Relaxed structures from a DFT study of IrO adsorbed on Ir(211)

They can include metastable forms and reference structures, such as a clean host or a free molecule. Learned potentials proposed many of the starting structures, and made any amorphous part.

A slab (Ir73O), relaxed in rev-vdW-DF2 with the first 36 atoms held:
74
Lattice="10.5678 0 0 -2.1136 10.3543 0 0 0 25" pbc="T T F"
Ir 9.511 0.863 6
Ir 7.397 2.589 6
Ir 5.284 4.314 6
Ir 3.17 6.04 6
Ir 1.057 7.766 6
Ir -1.057 9.492 6
Ir 3.523 0 6.788
Ir 1.409 1.726 6.788
Ir -0.705 3.451 6.788
Ir 7.75 5.177 6.788
Ir 5.636 6.903 6.788
Ir 3.523 8.629 6.788
Ir 5.988 0.863 7.575
Ir 3.875 2.589 7.575
Ir 1.761 4.314 7.575
Ir -0.352 6.04 7.575
Ir 8.102 7.766 7.575
Ir 5.988 9.492 7.575
Ir 0 0 8.363
Ir 8.454 1.726 8.363
Ir 6.341 3.451 8.363
Ir 4.227 5.177 8.363
Ir 2.114 6.903 8.363
Ir 0 8.629 8.363
Ir 2.466 0.863 9.151
Ir 0.352 2.589 9.151
Ir 8.806 4.314 9.151
Ir 6.693 6.04 9.151
Ir 4.579 7.766 9.151
Ir 2.466 9.492 9.151
Ir 7.045 0 9.938
Ir 4.932 1.726 9.938
Ir 2.818 3.451 9.938
Ir 0.705 5.177 9.938
Ir -1.409 6.903 9.938
Ir 7.045 8.629 9.938
Ir 9.498 0.843 10.711
Ir 7.381 2.569 10.717
Ir 5.267 4.297 10.711
Ir 3.153 6.026 10.716
Ir 1.042 7.748 10.715
Ir -1.068 9.471 10.716
Ir 1.395 1.7 11.455
Ir 9.836 3.419 11.465
Ir 7.723 5.144 11.465
Ir 5.613 6.884 11.455
Ir 3.501 8.603 11.458
Ir 1.388 10.328 11.458
Ir 5.982 0.855 12.233
Ir 3.882 2.591 12.255
Ir 1.768 4.325 12.26
Ir -0.359 6.032 12.264
Ir 8.111 7.774 12.26
Ir 5.989 9.499 12.255
Ir 10.562 -0.001 13.124
Ir 4.227 5.171 13.124
Ir 8.498 1.724 13.168
Ir 6.33 3.494 13.168
Ir 2.119 6.909 13.151
Ir 0.005 8.636 13.151
Ir 2.455 0.846 13.775
Ir 0.384 2.575 13.786
Ir 8.806 4.314 13.823
Ir 6.673 6.069 13.786
Ir 4.564 7.752 13.775
Ir 2.459 9.484 13.781
Ir 4.892 1.685 14.531
Ir 2.772 3.376 14.502
Ir 0.664 5.107 14.505
Ir 9.098 6.849 14.505
Ir 6.98 8.569 14.502
Ir 4.9 10.308 14.531
Ir 7.254 2.413 15.319
O 7.646 2.893 16.916

A slab (Ir73O), relaxed in rev-vdW-DF2 with the first 36 atoms held:
74
Lattice="10.5678 0 0 -2.1136 10.3543 0 0 0 25" pbc="T T F"
Ir 9.511 0.863 6
Ir 7.397 2.589 6
Ir 5.284 4.314 6
Ir 3.17 6.04 6
Ir 1.057 7.766 6
Ir -1.057 9.492 6
Ir 3.523 0 6.788
Ir 1.409 1.726 6.788
Ir -0.705 3.451 6.788
Ir 7.75 5.177 6.788
Ir 5.636 6.903 6.788
Ir 3.523 8.629 6.788
Ir 5.988 0.863 7.575
Ir 3.875 2.589 7.575
Ir 1.761 4.314 7.575
Ir -0.352 6.04 7.575
Ir 8.102 7.766 7.575
Ir 5.988 9.492 7.575
Ir 0 0 8.363
Ir 8.454 1.726 8.363
Ir 6.341 3.451 8.363
Ir 4.227 5.177 8.363
Ir 2.114 6.903 8.363
Ir 0 8.629 8.363
Ir 2.466 0.863 9.151
Ir 0.352 2.589 9.151
Ir 8.806 4.314 9.151
Ir 6.693 6.04 9.151
Ir 4.579 7.766 9.151
Ir 2.466 9.492 9.151
Ir 7.045 0 9.938
Ir 4.932 1.726 9.938
Ir 2.818 3.451 9.938
Ir 0.705 5.177 9.938
Ir -1.409 6.903 9.938
Ir 7.045 8.629 9.938
Ir 9.502 0.852 10.71
Ir 7.385 2.568 10.712
Ir 5.267 4.293 10.719
Ir 3.156 6.022 10.705
Ir 1.04 7.745 10.719
Ir -1.075 9.476 10.712
Ir 1.389 1.706 11.457
Ir 9.848 3.427 11.457
Ir 7.737 5.151 11.464
Ir 5.61 6.881 11.477
Ir 3.506 8.599 11.477
Ir 1.386 10.336 11.464
Ir 1.756 4.309 12.239
Ir 5.997 9.501 12.248
Ir 5.998 0.868 12.258
Ir 3.86 2.603 12.274
Ir -0.335 6.028 12.274
Ir 8.105 7.777 12.258
Ir 6.347 3.449 13.116
Ir 4.288 5.158 13.096
Ir 2.082 6.959 13.096
Ir -0.004 8.634 13.116
Ir 8.45 1.734 13.158
Ir -2.105 10.352 13.158
Ir 2.452 0.872 13.778
Ir 0.315 2.543 13.766
Ir 8.818 4.303 13.778
Ir 6.717 6.032 13.795
Ir 2.453 9.514 13.795
Ir 4.551 7.732 13.908
Ir 4.873 1.665 14.502
Ir 9.111 6.833 14.502
Ir 6.99 8.546 14.498
Ir 4.862 10.284 14.498
Ir 2.819 3.399 14.601
Ir 0.653 5.167 14.601
Ir 3.092 5.945 15.199
O 1.925 4.515 16.081

A slab (Ir73O), relaxed in rev-vdW-DF2 with the first 36 atoms held:
74
Lattice="10.5678 0 0 -2.1136 10.3543 0 0 0 25" pbc="T T F"
Ir 9.511 0.863 6
Ir 7.397 2.589 6
Ir 5.284 4.314 6
Ir 3.17 6.04 6
Ir 1.057 7.766 6
Ir -1.057 9.492 6
Ir 3.523 0 6.788
Ir 1.409 1.726 6.788
Ir -0.705 3.451 6.788
Ir 7.75 5.177 6.788
Ir 5.636 6.903 6.788
Ir 3.523 8.629 6.788
Ir 5.988 0.863 7.575
Ir 3.875 2.589 7.575
Ir 1.761 4.314 7.575
Ir -0.352 6.04 7.575
Ir 8.102 7.766 7.575
Ir 5.988 9.492 7.575
Ir 0 0 8.363
Ir 8.454 1.726 8.363
Ir 6.341 3.451 8.363
Ir 4.227 5.177 8.363
Ir 2.114 6.903 8.363
Ir 0 8.629 8.363
Ir 2.466 0.863 9.151
Ir 0.352 2.589 9.151
Ir 8.806 4.314 9.151
Ir 6.693 6.04 9.151
Ir 4.579 7.766 9.151
Ir 2.466 9.492 9.151
Ir 7.045 0 9.938
Ir 4.932 1.726 9.938
Ir 2.818 3.451 9.938
Ir 0.705 5.177 9.938
Ir -1.409 6.903 9.938
Ir 7.045 8.629 9.938
Ir 9.504 0.85 10.713
Ir 7.39 2.568 10.717
Ir 5.272 4.294 10.701
Ir 3.161 6.014 10.705
Ir 1.036 7.745 10.715
Ir -1.076 9.475 10.713
Ir 1.389 1.703 11.461
Ir 9.846 3.429 11.455
Ir 7.733 5.15 11.466
Ir 5.611 6.878 11.474
Ir 3.507 8.597 11.468
Ir 1.389 10.332 11.46
Ir 6.008 0.862 12.256
Ir 3.874 2.6 12.251
Ir 1.743 4.314 12.262
Ir -0.337 6.037 12.28
Ir 8.102 7.775 12.26
Ir 5.992 9.5 12.251
Ir 6.342 3.445 13.117
Ir 2.103 6.949 13.059
Ir 0.001 8.625 13.121
Ir 0.009 0.002 13.155
Ir 8.456 1.728 13.151
Ir 4.282 5.152 13.153
Ir 2.456 0.853 13.779
Ir 0.349 2.573 13.783
Ir 8.816 4.304 13.783
Ir 6.702 6.019 13.788
Ir 2.454 9.509 13.788
Ir 4.547 7.718 13.89
Ir 4.879 1.659 14.497
Ir 2.831 3.386 14.518
Ir 9.079 6.854 14.504
Ir 6.985 8.545 14.498
Ir 4.865 10.273 14.501
Ir 0.599 5.103 14.637
Ir 3.03 5.979 15.232
O 1.523 5.55 16.309
